Relaxed point defects in MgCd3Te4 (I-42m)

Each is one defect in a periodic cell, named by the atoms that it adds and removes. Nearby atoms may have rearranged, and its site needn't be the most stable one. Unless it was free, the lattice is the bulk crystal's, which may come from another functional.

One Te vacancy (Cd18Mg6Te23, charge +2), relaxed in r2SCAN+rVV10:
47
Lattice="3.2482 -9.7446 -6.4978 3.2482 9.7446 -6.4978 9.7446 -3.2482 6.4978" pbc="T T T"
Cd 6.522 -3.337 -9.744
Te 4.842 -1.654 -8.21
Te 8.143 -4.892 -8.098
Te 4.863 4.84 -8.06
Te 11.329 -1.667 -8.047
Cd 6.46 -6.537 -6.561
Mg 9.705 -3.303 -6.494
Cd 6.099 -0.393 -6.119
Te 8.163 -8.076 -4.91
Te 4.93 -4.782 -4.944
Te 11.351 -4.847 -4.901
Te 8.184 -1.655 -4.857
Te 14.605 -1.691 -4.925
Te 11.4 1.582 -4.859
Te 4.837 1.694 -4.871
Te 8.072 4.901 -4.863
Te 4.792 8.099 -4.927
Cd 6.875 -10.143 -3.658
Cd 2.878 -6.098 -3.684
Cd 3.204 0.01 -3.268
Cd 9.822 -6.51 -3.236
Cd 6.495 -3.205 -3.181
Cd 12.916 -3.213 -3.245
Cd 9.726 0.033 -3.198
Cd 6.528 3.218 -3.201
Cd 13.017 3.255 -3.216
Cd 9.751 6.499 -3.209
Te 11.427 -8.124 -1.622
Te 8.127 -4.899 -1.648
Te 11.355 -1.604 -1.598
Te 4.893 -1.536 -1.615
Te 1.574 1.605 -1.643
Te 8.127 1.627 -1.572
Te 11.397 4.887 -1.609
Cd 9.776 -9.737 -0.061
Mg 12.996 -6.473 -0.058
Cd 3.27 -3.196 -0.065
Cd 9.743 -3.248 0.013
Mg 6.525 0.027 0
Mg 12.948 -0.021 -0.015
Cd 9.771 3.27 0.017
Mg 6.873 -6.118 0.412
Te 11.392 -4.915 1.589
Te 8.07 -1.624 1.602
Te 11.391 1.599 1.589
Cd 9.739 -0.014 3.19
Mg 9.755 -3.233 6.45

One Te vacancy (Cd18Mg6Te23, charge -2), relaxed in r2SCAN+rVV10:
47
Lattice="3.2482 -9.7446 -6.4978 3.2482 9.7446 -6.4978 9.7446 -3.2482 6.4978" pbc="T T T"
Cd 6.449 -3.117 -9.721
Cd 9.001 0.669 -9.746
Te 11.078 -1.39 -8.27
Te 5.054 4.544 -8.238
Te 8.163 -4.774 -8.115
Te 5.122 -1.375 -7.954
Mg 3.397 -3.106 -6.576
Cd 12.909 -0.021 -6.595
Cd 6.409 6.381 -6.554
Cd 6.545 -6.42 -6.486
Mg 9.79 -3.138 -6.496
Cd 7.46 0.845 -6.544
Mg 3.316 3.208 -6.487
Mg 9.432 2.892 -6.434
Te 14.553 -1.661 -4.969
Te 4.926 1.548 -4.954
Te 4.863 8.142 -4.953
Te 8.084 -8.16 -4.863
Te 4.801 -4.851 -4.906
Te 11.353 -4.833 -4.875
Te 8.085 -1.658 -4.892
Te 8.122 4.844 -4.877
Te 11.352 1.594 -4.843
Cd 3.779 -7.13 -3.354
Cd 9.701 -6.499 -3.258
Cd 3.266 0.023 -3.269
Cd 6.411 3.238 -3.272
Cd 6.511 -3.327 -3.243
Cd 13.072 -3.303 -3.173
Cd 9.745 -0.12 -3.232
Cd 13.118 3.076 -3.198
Cd 9.581 6.606 -3.198
Te 11.352 4.851 -1.72
Te 11.432 -8.038 -1.595
Te 4.866 -1.654 -1.603
Te 1.609 1.607 -1.576
Te 8.074 1.577 -1.622
Te 7.916 -5.115 -1.51
Te 11.352 -1.701 -1.515
Cd 9.62 -3.393 0.025
Mg 6.442 -0.004 0.007
Cd 9.725 3.241 -0.019
Mg 12.917 6.436 -0.036
Te 11.393 -4.938 1.621
Te 8.074 -1.61 1.627
Te 11.424 1.624 1.596
Cd 9.764 0.015 3.253

One interstitial Te atom (Cd18Mg6Te25, charge -2), loosely relaxed in r2SCAN+rVV10:
49
Lattice="3.2482 -9.7446 -6.4978 3.2482 9.7446 -6.4978 9.7446 -3.2482 6.4978" pbc="T T T"
Cd 6.454 3.269 -9.693
Cd 6.852 -2.983 -9.474
Te 8.183 1.682 -8.096
Te 4.752 4.845 -8.086
Te 4.962 -1.605 -7.967
Te 11.251 -1.633 -7.961
Te 8.23 -4.8 -7.895
Cd 6.509 -6.553 -6.49
Cd 6.513 0.133 -6.393
Mg 9.751 3.288 -6.444
Mg 9.791 -3.237 -6.26
Te 4.546 1.695 -5.126
Te 11.456 -5.037 -4.976
Te 14.781 -1.632 -5.012
Te 7.976 4.851 -4.978
Te 8.304 -8.134 -4.936
Te 4.843 -4.874 -4.879
Te 11.312 1.608 -4.858
Te 4.985 8.29 -4.906
Te 8.105 -1.592 -4.805
Cd 13.322 -3.534 -3.526
Cd 6.014 3.434 -3.549
Cd 6.644 -9.641 -3.254
Cd 3.29 -0.008 -3.273
Cd 9.777 -6.442 -3.197
Cd 6.464 -3.25 -3.22
Cd 9.697 0.009 -3.044
Cd 9.441 6.175 -2.95
Te 11.654 -1.95 -2.048
Te 7.669 1.866 -2.049
Te 11.442 -8.138 -1.654
Te 1.614 1.621 -1.685
Te 8.119 -4.843 -1.558
Te 4.968 -1.514 -1.579
Te 11.352 4.698 -1.493
Cd 3.224 -3.17 -0.108
Mg 12.553 0.058 -0.126
Cd 9.767 -9.718 0.002
Mg 12.997 -6.501 -0.019
Cd 9.759 -3.03 -0.002
Mg 6.842 -0.018 0.004
Te 9.711 0.005 0.004
Cd 9.711 2.872 -0.045
Te 11.378 -4.857 1.559
Te 7.778 -1.985 1.986
Te 11.782 1.922 1.974
Cd 9.789 0.004 3.009
Cd 9.741 -6.473 3.189
Mg 9.793 -3.294 6.381

One interstitial Te atom (Cd18Mg6Te25, charge -1, atomic moments summing to 0.6 μB), loosely relaxed in r2SCAN+rVV10:
49
Lattice="3.2482 -9.7446 -6.4978 3.2482 9.7446 -6.4978 9.7446 -3.2482 6.4978" pbc="T T T"
Cd 6.459 3.193 -9.588
Cd 6.786 -3.085 -9.383
Te 11.435 -1.619 -8.088
Te 8.288 -4.947 -7.967
Te 8.137 1.561 -7.993
Te 4.703 4.755 -8.002
Te 4.993 -1.632 -7.831
Mg 9.962 -3.343 -6.527
Cd 6.412 6.45 -6.528
Mg 3.362 -9.691 -6.448
Cd 6.531 -6.542 -6.414
Mg 3.287 -3.304 -6.421
Cd 13.038 -0.004 -6.411
Mg 9.725 3.21 -6.444
Cd 6.47 0.144 -6.099
Te 4.374 1.869 -5.196
Te 8.169 -1.939 -5.051
Te 8.293 -8.213 -4.957
Te 8.151 4.909 -4.909
Te 4.834 -4.956 -4.792
Te 14.684 -1.685 -4.834
Te 11.35 1.619 -4.843
Te 4.923 8.17 -4.82
Te 11.399 -4.853 -4.749
Cd 6.145 3.467 -3.619
Cd 9.745 -0.216 -3.402
Cd 3.381 0.043 -3.28
Cd 6.59 -9.69 -3.231
Cd 9.76 -6.562 -3.201
Cd 13.226 -3.426 -3.152
Cd 6.5 -3.292 -3.209
Cd 13.037 3.211 -3.216
Te 7.117 1.001 -2.911
Te 11.402 -1.879 -1.768
Te 11.431 -8.136 -1.55
Te 8.094 -4.968 -1.564
Te 4.849 -1.687 -1.554
Te 1.686 1.607 -1.596
Te 11.526 4.98 -1.587
Te 9.415 1.115 -0.697
Mg 6.75 0.046 -0.216
Mg 12.282 0.215 -0.169
Cd 9.78 -3.322 0.028
Cd 10.096 3.561 0.338
Te 8.134 -1.66 1.635
Te 11.436 -4.927 1.666
Te 11.613 1.821 2.037
Cd 9.797 0.005 3.244
Cd 6.548 -3.26 3.272

Te in place of one Mg atom (Cd18Mg5Te25, charge +2), loosely relaxed in r2SCAN+rVV10:
48
Lattice="3.2482 -9.7446 -6.4978 3.2482 9.7446 -6.4978 9.7446 -3.2482 6.4978" pbc="T T T"
Cd 6.421 -3.29 -9.679
Te 8.144 -4.855 -8.115
Te 11.328 -1.666 -8.094
Te 4.857 -1.632 -8.076
Te 8.129 1.636 -8.072
Te 4.842 4.827 -8.098
Te 3.249 -9.731 -6.494
Mg 3.25 -3.246 -6.497
Mg 9.706 -3.243 -6.484
Cd 6.487 0.004 -6.459
Cd 6.559 -6.427 -6.406
Te 8.151 -8.156 -4.894
Te 11.317 -4.853 -4.903
Te 4.837 -4.842 -4.886
Te 8.123 -1.646 -4.886
Te 4.852 1.661 -4.876
Te 11.323 1.653 -4.868
Te 8.148 4.827 -4.86
Te 14.477 -1.54 -4.797
Te 4.977 8.01 -4.81
Cd 3.329 -0.102 -3.322
Cd 9.727 -0.023 -3.259
Cd 6.539 -9.672 -3.185
Cd 3.315 -6.469 -3.202
Cd 9.728 -6.493 -3.249
Cd 6.512 -3.261 -3.248
Cd 12.907 -3.345 -3.178
Cd 6.496 3.232 -3.231
Te 1.724 1.698 -1.723
Te 11.293 4.795 -1.719
Te 11.39 -8.079 -1.611
Te 8.094 -4.906 -1.612
Te 4.927 -1.605 -1.601
Te 11.387 -1.59 -1.619
Te 8.118 1.605 -1.621
Cd 9.654 -9.648 -0.09
Cd 3.348 -3.345 -0.096
Cd 9.744 -3.255 -0.056
Mg 6.503 -6.485 0.001
Mg 6.515 0.019 -0.012
Mg 12.988 -0.029 0.003
Cd 9.679 3.187 0.082
Te 11.381 -4.878 1.569
Te 8.12 -1.606 1.562
Te 11.402 1.592 1.605
Cd 9.841 -6.557 3.171
Cd 6.449 -3.15 3.17
Cd 9.659 0.056 3.187

Te in place of one Mg atom (Cd18Mg5Te25, charge +1, atomic moments summing to 0.6 μB), loosely relaxed in r2SCAN+rVV10:
48
Lattice="3.2482 -9.7446 -6.4978 3.2482 9.7446 -6.4978 9.7446 -3.2482 6.4978" pbc="T T T"
Cd 6.4 -3.339 -9.69
Cd 9.787 -0.01 -9.698
Cd 6.491 3.277 -9.713
Te 8.186 -4.834 -8.118
Te 11.371 -1.672 -8.094
Te 4.846 -1.647 -8.091
Te 8.128 1.628 -8.131
Te 4.815 4.848 -8.101
Cd 6.564 -6.43 -6.478
Mg 9.741 -3.223 -6.481
Cd 6.5 0.007 -6.504
Mg 9.727 3.234 -6.518
Te 3.632 -9.352 -6.133
Te 8.113 -8.166 -4.904
Te 4.834 -4.875 -4.902
Te 11.312 -4.89 -4.922
Te 8.113 -1.651 -4.9
Te 4.852 1.642 -4.907
Te 11.302 1.667 -4.864
Te 8.159 4.808 -4.867
Te 14.381 -1.487 -4.752
Te 5.016 7.905 -4.763
Cd 3.309 -0.126 -3.361
Cd 9.709 -6.508 -3.271
Cd 6.497 -3.278 -3.266
Cd 9.713 -0.022 -3.261
Cd 12.877 -3.358 -3.192
Cd 6.495 3.213 -3.247
Cd 12.971 3.26 -3.241
Cd 9.762 6.464 -3.239
Te 1.778 1.764 -1.839
Te 11.386 -8.082 -1.63
Te 8.083 -4.915 -1.621
Te 4.911 -1.621 -1.619
Te 11.36 -1.603 -1.609
Te 8.095 1.585 -1.61
Te 11.414 4.911 -1.576
Cd 9.638 -9.624 -0.085
Cd 3.348 -3.374 -0.094
Mg 12.99 -6.508 -0.001
Cd 9.726 -3.262 -0.035
Mg 6.487 0 -0.005
Mg 12.979 -0.026 -0.004
Cd 9.734 3.251 -0.036
Te 11.349 -4.925 1.569
Te 8.062 -1.647 1.57
Te 11.365 1.595 1.567
Cd 9.627 0.042 3.139

Mg in place of one Te atom (Cd18Mg7Te23, charge +2), relaxed in r2SCAN+rVV10:
48
Lattice="3.2482 -9.7446 -6.4978 3.2482 9.7446 -6.4978 9.7446 -3.2482 6.4978" pbc="T T T"
Cd 6.603 -3.378 -9.889
Mg 6.517 0.015 -9.726
Te 4.861 -1.647 -8.198
Te 11.09 -1.334 -8.242
Te 5.146 4.603 -8.226
Te 8.202 -4.796 -8.117
Mg 9.8 -3.137 -6.575
Mg 3.335 3.298 -6.579
Cd 6.587 -6.415 -6.504
Mg 3.22 -3.328 -6.376
Cd 6.146 -0.359 -6.03
Te 11.341 -4.816 -4.97
Te 14.666 -1.621 -4.927
Te 4.897 8.212 -4.947
Te 8.108 -8.068 -4.814
Te 4.932 -4.857 -4.828
Te 8.209 -1.673 -4.81
Te 11.45 1.566 -4.762
Te 4.83 1.714 -4.836
Te 8.105 4.925 -4.785
Cd 9.815 -6.468 -3.26
Cd 12.835 -3.151 -3.325
Cd 3.869 -6.894 -3.162
Cd 3.226 0.058 -3.168
Cd 6.545 3.215 -3.167
Cd 6.068 -9.052 -3.132
Cd 6.5 -3.229 -3.142
Cd 9.706 0.04 -3.129
Te 11.37 4.874 -1.768
Te 11.468 -8.078 -1.63
Te 8.15 -4.9 -1.58
Te 4.906 -1.543 -1.558
Te 11.389 -1.582 -1.549
Te 8.077 1.604 -1.496
Te 1.63 1.675 -1.54
Cd 9.658 -9.66 -0.173
Cd 3.324 -3.356 -0.134
Cd 9.796 3.315 -0.045
Cd 9.761 -3.231 0.056
Mg 6.468 0.014 0.127
Mg 6.928 -6.109 0.521
Te 11.412 1.605 1.513
Te 11.442 -4.865 1.647
Te 8.119 -1.589 1.656
Cd 9.83 0.003 3.226
Cd 9.96 -6.598 3.331
Cd 6.383 -3.039 3.336
Mg 9.688 -3.291 6.34

Mg in place of one Te atom (Cd18Mg7Te23, charge +4), relaxed in r2SCAN+rVV10:
48
Lattice="3.2482 -9.7446 -6.4978 3.2482 9.7446 -6.4978 9.7446 -3.2482 6.4978" pbc="T T T"
Mg 6.326 -0.171 -9.94
Cd 6.584 -3.494 -9.713
Te 4.91 -1.604 -8.143
Te 8.224 -4.872 -8.013
Te 11.371 -1.637 -7.987
Te 4.872 4.877 -8.006
Cd 6.497 -6.474 -6.493
Mg 3.25 3.236 -6.459
Mg 9.749 -3.256 -6.423
Mg 3.218 -3.22 -6.43
Cd 6.178 -0.363 -5.942
Te 8.201 -8.01 -4.868
Te 11.381 -4.853 -4.886
Te 4.985 -4.702 -4.898
Te 14.639 -1.638 -4.913
Te 4.846 8.131 -4.911
Te 8.24 -1.664 -4.759
Te 4.882 1.735 -4.823
Te 11.458 1.61 -4.738
Te 8.113 4.932 -4.734
Cd 2.907 -5.964 -3.657
Cd 7.007 -10.113 -3.634
Cd 9.838 -6.451 -3.176
Cd 12.774 -3.168 -3.216
Cd 3.242 0.056 -3.241
Cd 6.528 -3.163 -3.07
Cd 9.753 0.047 -3.13
Cd 6.559 3.212 -3.129
Te 11.53 -8.064 -1.637
Te 8.114 -4.913 -1.581
Te 4.926 -1.451 -1.564
Te 1.66 1.704 -1.637
Te 11.412 4.911 -1.6
Te 11.366 -1.566 -1.511
Te 8.173 1.648 -1.524
Cd 9.645 -9.454 -0.205
Cd 3.532 -3.363 -0.178
Cd 9.717 -3.237 0.028
Cd 9.804 3.302 0.023
Mg 6.565 0.093 0.063
Mg 6.911 -6.094 0.533
Te 11.418 -4.832 1.619
Te 8.095 -1.586 1.62
Te 11.413 1.631 1.582
Cd 9.788 -0.011 3.168
Cd 9.845 -6.414 3.321
Cd 6.564 -3.162 3.33
Mg 9.811 -3.181 6.292

Mg in place of one Te atom (Cd18Mg7Te23, charge -2), relaxed in r2SCAN+rVV10:
48
Lattice="3.2482 -9.7446 -6.4978 3.2482 9.7446 -6.4978 9.7446 -3.2482 6.4978" pbc="T T T"
Cd 6.491 -3.16 -9.786
Cd 9.386 0.152 -9.566
Mg 6.932 1.014 -8.818
Te 4.727 4.654 -8.327
Te 8.164 -4.809 -8.131
Te 11.385 -1.525 -8.094
Te 5.122 -1.347 -8.077
Mg 9.095 2.923 -6.871
Mg 3.329 -2.987 -6.629
Cd 6.348 6.238 -6.646
Cd 6.55 -6.478 -6.491
Mg 16.188 -3.312 -6.451
Mg 9.844 -3.236 -6.528
Mg 3.275 3.195 -6.459
Cd 13.082 0.015 -6.357
Cd 7.546 0.697 -6.047
Te 4.879 -4.673 -5.1
Te 11.196 1.694 -5.059
Te 4.91 8.018 -5.045
Te 8.074 -8.205 -4.855
Te 11.353 -4.915 -4.875
Te 4.851 1.522 -4.9
Te 8.126 4.801 -4.944
Te 8.273 -1.773 -4.784
Te 14.837 -1.592 -4.716
Cd 13.034 -3.265 -3.31
Cd 6.427 3.239 -3.311
Cd 12.875 3.176 -3.323
Cd 9.632 6.505 -3.262
Cd 9.669 -6.533 -3.23
Cd 6.516 -3.29 -3.235
Cd 3.206 0 -3.217
Cd 9.869 -0.022 -3.242
Cd 4.299 -5.976 -2.613
Te 8.061 1.549 -1.652
Te 11.438 -8.029 -1.566
Te 4.83 -1.691 -1.599
Te 11.392 -1.691 -1.554
Te 11.329 4.882 -1.635
Te 7.934 -5.072 -1.533
Te 1.569 1.597 -1.543
Cd 9.629 -3.345 -0.037
Mg 6.427 -0.028 -0.007
Cd 9.721 3.175 -0.028
Te 11.347 -4.9 1.609
Te 8.071 -1.613 1.607
Te 11.389 1.575 1.628
Cd 9.724 -0.012 3.282

Mg in place of one Te atom (Cd18Mg7Te23, charge -4), relaxed in r2SCAN+rVV10:
48
Lattice="3.2482 -9.7446 -6.4978 3.2482 9.7446 -6.4978 9.7446 -3.2482 6.4978" pbc="T T T"
Mg 6.553 -0.073 -12.851
Cd 6.528 -3.192 -9.903
Cd 7.08 2.489 -9.88
Cd 9.226 1.091 -8.72
Te 11.162 -1.542 -8.302
Te 8.176 -4.844 -8.211
Te 4.713 -1.824 -8.206
Te 4.967 4.792 -8.162
Cd 7.088 -0.206 -7.449
Mg 6.986 2.586 -7.107
Mg 9.777 -3.186 -6.583
Cd 12.816 -0.123 -6.588
Cd 6.611 -6.453 -6.472
Mg 3.365 3.245 -6.512
Cd 6.411 6.465 -6.379
Te 11.304 -4.912 -4.99
Te 14.535 -1.673 -5.001
Te 4.966 1.527 -4.999
Te 8.326 4.764 -4.985
Te 8.029 -8.259 -4.856
Te 4.852 -4.856 -4.931
Te 8.104 -1.703 -4.933
Te 11.419 1.669 -4.844
Te 5.029 8.268 -4.737
Cd 9.665 -6.57 -3.361
Cd 9.752 -0.073 -3.364
Cd 6.533 3.245 -3.378
Cd 6.515 -3.302 -3.259
Cd 12.998 -3.323 -3.34
Cd 3.318 0.084 -3.196
Cd 13.035 3.237 -3.151
Cd 9.641 6.514 -3.175
Te 8.109 1.555 -1.67
Te 11.302 -8.146 -1.611
Te 8.218 -4.864 -1.592
Te 4.902 -1.654 -1.567
Te 11.468 -1.592 -1.644
Te 11.427 4.935 -1.555
Te 1.594 1.612 -1.516
Mg 6.629 -6.77 -0.279
Cd 9.764 3.207 -0.064
Mg 12.939 -6.572 0.005
Cd 9.828 -3.203 0.012
Mg 6.469 0.038 0.018
Te 8.108 -1.607 1.617
Te 11.397 1.535 1.557
Te 11.429 -4.879 1.653
Cd 9.747 -0.014 3.293

Mg in place of one Te atom (Cd18Mg7Te23, charge +3, atomic moments summing to 0.3 μB), relaxed in r2SCAN+rVV10:
48
Lattice="3.2482 -9.7446 -6.4978 3.2482 9.7446 -6.4978 9.7446 -3.2482 6.4978" pbc="T T T"
Cd 6.539 -3.414 -9.764
Mg 6.678 0.212 -9.647
Te 4.916 -1.572 -8.206
Te 8.177 -4.847 -8.064
Te 4.902 4.818 -8.064
Te 11.329 -1.61 -8.037
Cd 6.51 -6.473 -6.5
Mg 9.739 -3.257 -6.459
Mg 3.245 3.25 -6.478
Mg 3.273 -3.219 -6.444
Cd 6.234 -0.284 -6.071
Te 14.606 -1.687 -4.953
Te 8.159 -8.048 -4.853
Te 11.349 -4.866 -4.903
Te 4.948 -4.781 -4.874
Te 4.792 8.133 -4.938
Te 8.213 -1.661 -4.795
Te 11.409 1.594 -4.793
Te 4.865 1.724 -4.837
Te 8.085 4.913 -4.797
Cd 3.136 -6.311 -3.459
Cd 6.701 -9.899 -3.447
Cd 12.812 -3.189 -3.259
Cd 9.814 -6.484 -3.194
Cd 3.249 0.046 -3.225
Cd 6.505 -3.194 -3.119
Cd 9.726 0.043 -3.138
Cd 6.538 3.228 -3.148
Te 11.387 4.866 -1.672
Te 11.51 -8.06 -1.612
Te 8.138 -4.887 -1.591
Te 4.919 -1.497 -1.564
Te 1.638 1.659 -1.601
Te 11.375 -1.576 -1.546
Te 8.116 1.627 -1.525
Cd 9.708 -9.564 -0.139
Cd 3.392 -3.292 -0.122
Cd 9.751 -3.231 0.043
Cd 9.784 3.29 0.002
Mg 6.528 0.048 0.084
Mg 6.861 -6.129 0.445
Te 11.439 -4.851 1.617
Te 8.11 -1.593 1.634
Te 11.384 1.611 1.578
Cd 9.785 -0.012 3.22
Cd 9.852 -6.487 3.267
Cd 6.505 -3.173 3.29
Mg 9.736 -3.239 6.313

Mg in place of one Te atom (Cd18Mg7Te23, charge +1, atomic moments summing to 0.4 μB), relaxed in r2SCAN+rVV10:
48
Lattice="3.2482 -9.7446 -6.4978 3.2482 9.7446 -6.4978 9.7446 -3.2482 6.4978" pbc="T T T"
Cd 6.474 -3.376 -9.859
Mg 6.513 0.035 -9.461
Te 8.184 -4.795 -8.16
Te 4.725 -1.784 -8.194
Te 11.093 -1.338 -8.213
Te 5.163 4.622 -8.205
Mg 9.75 -3.137 -6.56
Cd 6.597 0.018 -6.572
Mg 3.389 3.244 -6.56
Cd 6.585 -6.401 -6.514
Te 11.309 -4.844 -4.994
Te 4.933 -4.817 -4.859
Te 8.146 -1.629 -4.87
Te 4.906 1.599 -4.921
Te 8.136 -8.063 -4.843
Te 14.686 -1.633 -4.809
Te 8.103 4.926 -4.776
Te 4.855 8.227 -4.836
Te 11.437 1.591 -4.748
Cd 12.842 -3.26 -3.303
Cd 3.984 -6.884 -3.167
Cd 9.814 -6.484 -3.24
Cd 6.484 -3.165 -3.189
Cd 9.703 -0.024 -3.165
Cd 3.267 0.06 -3.216
Cd 6.484 3.181 -3.222
Cd 6.081 -9.003 -3.129
Cd 13.182 3.155 -3.114
Cd 9.629 6.691 -3.133
Te 11.383 4.905 -1.693
Te 11.427 -8.122 -1.59
Te 8.129 -4.873 -1.606
Te 11.411 -1.603 -1.564
Te 4.883 -1.545 -1.536
Te 1.643 1.65 -1.543
Te 8.081 1.596 -1.548
Cd 9.665 -9.72 -0.087
Cd 3.267 -3.307 -0.065
Cd 9.757 -3.224 0.049
Cd 9.78 3.279 -0.046
Mg 12.924 -6.562 0.13
Mg 6.485 0.024 0.1
Mg 6.904 -6.11 0.483
Te 11.398 1.539 1.482
Te 11.396 -4.868 1.673
Te 8.102 -1.594 1.662
Cd 9.814 -0.007 3.25
Mg 9.704 -3.256 6.44

Mg in place of one Te atom (Cd18Mg7Te23, charge -3, atomic moments summing to 0.4 μB), relaxed in r2SCAN+rVV10:
48
Lattice="3.2482 -9.7446 -6.4978 3.2482 9.7446 -6.4978 9.7446 -3.2482 6.4978" pbc="T T T"
Mg 6.471 -0.065 -12.901
Cd 6.502 -3.143 -9.81
Cd 9.455 0.524 -9.26
Mg 6.758 0.978 -8.882
Te 8.166 -4.813 -8.157
Te 11.348 -1.585 -8.15
Te 4.777 4.739 -8.236
Te 5.004 -1.47 -8.078
Mg 9.252 2.73 -6.98
Cd 6.55 -6.468 -6.504
Mg 9.808 -3.222 -6.534
Mg 3.299 3.213 -6.466
Cd 6.345 6.321 -6.492
Cd 12.994 -0.065 -6.411
Cd 7.445 0.705 -6.165
Te 4.84 -4.742 -5.068
Te 11.242 1.693 -5.024
Te 8.208 4.735 -5.013
Te 8.103 -8.197 -4.911
Te 11.351 -4.901 -4.912
Te 4.825 1.544 -4.859
Te 4.984 8.178 -4.872
Te 8.207 -1.762 -4.809
Te 14.783 -1.578 -4.759
Cd 9.66 -6.511 -3.276
Cd 13.033 -3.279 -3.323
Cd 9.839 -0.032 -3.291
Cd 12.908 3.175 -3.288
Cd 6.475 3.265 -3.344
Cd 9.624 6.458 -3.298
Cd 6.493 -3.334 -3.238
Cd 3.209 -0.011 -3.19
Cd 4.32 -6.054 -2.503
Te 8.085 1.558 -1.667
Te 11.364 -8.082 -1.598
Te 4.839 -1.701 -1.583
Te 11.421 -1.65 -1.59
Te 11.367 4.907 -1.621
Te 7.992 -5.045 -1.531
Te 1.553 1.599 -1.543
Mg 13.009 -6.354 -0.125
Cd 9.689 -3.323 -0.07
Mg 6.457 -0.026 -0.032
Cd 9.744 3.193 -0.048
Te 11.36 -4.904 1.611
Te 8.085 -1.629 1.589
Te 11.392 1.581 1.616
Cd 9.713 -0.011 3.267

Cd in place of one Te atom (Cd19Mg6Te23, charge -4), relaxed in r2SCAN+rVV10:
48
Lattice="3.2482 -9.7446 -6.4978 3.2482 9.7446 -6.4978 9.7446 -3.2482 6.4978" pbc="T T T"
Mg 6.431 -0.043 -12.845
Cd 6.459 -3.079 -9.76
Cd 7.398 0.964 -9.32
Te 8.118 -4.815 -8.151
Te 11.295 -1.739 -8.195
Te 4.737 4.765 -8.141
Te 4.902 -1.553 -7.979
Mg 9.26 2.739 -6.885
Cd 6.474 -6.468 -6.52
Mg 9.745 -3.247 -6.488
Cd 7.192 0.701 -6.517
Cd 12.879 -0.196 -6.431
Mg 3.225 3.221 -6.433
Cd 6.311 6.371 -6.408
Te 8.191 -8.161 -5.06
Te 4.757 -4.82 -5.027
Te 11.255 1.689 -5.004
Te 8.194 4.73 -4.98
Te 11.378 -4.839 -4.867
Te 8.114 -1.686 -4.889
Te 4.805 1.57 -4.863
Te 14.734 -1.504 -4.794
Te 4.962 8.238 -4.798
Cd 9.668 -6.49 -3.306
Cd 6.498 -3.36 -3.315
Cd 13.15 -3.237 -3.264
Cd 9.808 -0.051 -3.345
Cd 12.913 3.147 -3.281
Cd 6.458 3.266 -3.314
Cd 9.677 6.384 -3.277
Cd 3.201 -0.041 -3.22
Cd 6.925 -8.774 -2.377
Cd 4.225 -6.006 -2.304
Te 8.102 1.554 -1.682
Te 11.257 -8.165 -1.614
Te 8.001 -5.013 -1.555
Te 4.819 -1.744 -1.612
Te 11.405 -1.63 -1.606
Te 1.524 1.554 -1.563
Te 11.396 4.87 -1.586
Mg 12.937 -6.477 -0.14
Cd 9.698 -3.329 -0.106
Mg 6.484 -0.084 -0.104
Cd 9.701 3.209 -0.016
Te 11.34 -4.934 1.597
Te 8.079 -1.664 1.578
Te 11.351 1.604 1.66
Cd 9.674 -0.03 3.274

Cd in place of one Te atom (Cd19Mg6Te23, charge -3, atomic moments summing to 0.4 μB), relaxed in r2SCAN+rVV10:
48
Lattice="3.2482 -9.7446 -6.4978 3.2482 9.7446 -6.4978 9.7446 -3.2482 6.4978" pbc="T T T"
Mg 6.46 -0.042 -12.842
Cd 6.491 -3.112 -9.726
Cd 7.3 1.341 -9.051
Te 4.664 4.78 -8.195
Te 8.16 -4.816 -8.122
Te 11.38 -1.651 -8.13
Te 4.979 -1.503 -7.976
Mg 9.149 2.6 -7.02
Cd 6.515 -6.489 -6.509
Mg 9.778 -3.216 -6.492
Cd 13.02 -0.111 -6.36
Cd 7.016 0.571 -6.399
Mg 3.218 3.212 -6.437
Cd 6.333 6.301 -6.449
Te 4.814 -4.777 -5.062
Te 11.196 1.678 -5.085
Te 8.253 -8.152 -5.024
Te 8.195 4.673 -5.01
Te 11.393 -4.817 -4.858
Te 8.154 -1.672 -4.863
Te 4.759 1.59 -4.793
Te 4.987 8.159 -4.845
Te 14.844 -1.519 -4.693
Cd 9.716 -6.477 -3.269
Cd 6.539 -3.343 -3.311
Cd 9.835 -0.025 -3.311
Cd 12.826 3.19 -3.322
Cd 6.479 3.259 -3.289
Cd 9.633 6.397 -3.308
Cd 13.143 -3.224 -3.242
Cd 3.174 -0.075 -3.187
Cd 6.543 -9.35 -2.981
Cd 4.251 -5.653 -2.305
Te 8.116 1.559 -1.654
Te 11.335 -8.128 -1.607
Te 7.95 -5.092 -1.563
Te 4.833 -1.76 -1.605
Te 11.38 -1.655 -1.587
Te 11.364 4.912 -1.582
Te 1.543 1.561 -1.54
Mg 12.988 -6.415 -0.14
Cd 9.662 -3.384 -0.104
Mg 6.511 -0.103 -0.093
Cd 9.718 3.22 0.001
Te 11.335 -4.946 1.595
Te 8.092 -1.68 1.584
Te 11.375 1.615 1.668
Cd 9.704 -0.037 3.268
